Relaxed point defects in InGaN2 (Pmc21)

Each is one defect in a periodic cell, named by the atoms that it adds and removes. Nearby atoms may have rearranged, and its site needn't be the most stable one. Unless it was free, the lattice is the bulk crystal's, which may come from another functional.

One interstitial Be atom (BeGa16In16N32), relaxed in r2SCAN with the lattice free:
65
Lattice="-6.6962 -5.8765 -5.5009 -6.6962 5.886 -5.5111 -13.3925 0.019 -22.0242" pbc="T T T"
In -23.462 -1.002 -30.294
N -23.499 1.088 -29.703
In -20.092 -4.828 -27.498
Ga -21.777 -1.966 -27.522
In -20.092 0.988 -27.409
N -20.092 -1.087 -26.939
N -20.092 4.83 -26.938
Ga -18.437 -3.849 -24.79
Ga -18.408 2 -24.771
In -20.092 -1.018 -24.75
N -20.092 1.09 -24.227
N -16.707 1.096 -24.231
N -18.375 -2.071 -23.978
N -18.416 3.781 -23.994
In -16.709 1.032 -22.066
In -16.759 -4.848 -21.996
Ga -18.412 -1.963 -22.02
Ga -15.065 -1.976 -21.951
N -16.727 -1.059 -21.475
N -16.762 4.813 -21.438
N -18.396 2.106 -21.28
N -15.079 -3.771 -21.213
N -15.075 2.133 -21.235
Ga -15.079 -3.886 -19.26
In -16.722 -1.012 -19.282
Ga -15.05 2.027 -19.289
In -13.396 -1 -19.237
N -16.684 1.079 -18.691
N -13.396 1.118 -18.73
N -15.071 -2.105 -18.483
N -15.112 3.805 -18.477
In -13.396 1.089 -16.567
In -13.396 -4.849 -16.542
Ga -15.079 -1.981 -16.541
Ga -11.712 -1.981 -16.541
N -13.396 -1.043 -16.031
N -13.396 4.836 -15.94
N -11.725 2.139 -15.726
Ga -11.553 -3.953 -13.871
In -13.396 -0.759 -13.915
Ga -11.72 2.072 -13.774
In -10.104 -1.021 -13.749
N -10.084 1.086 -13.219
N -13.396 1.204 -13.164
N -11.925 -2.186 -12.956
N -11.721 3.85 -12.968
In -10.082 1.023 -11.053
In -10.032 -4.858 -10.984
Ga -8.379 -1.973 -11.008
Ga -11.726 -1.986 -10.939
N -10.064 -1.069 -10.463
N -10.029 4.804 -10.426
N -8.395 2.096 -10.268
N -8.37 -3.747 -10.215
Ga -8.541 1.924 -8.37
Ga -8.375 -3.815 -8.263
In -6.699 -0.959 -8.244
N -6.699 1.265 -7.642
N -8.374 -2.036 -7.457
N -8.17 3.69 -7.455
Be -6.699 2.903 -7.345
Ga -5.014 -1.985 -5.497
N -5.02 -3.763 -4.711
N -5.016 2.096 -4.7
In -3.294 -1.031 -2.737
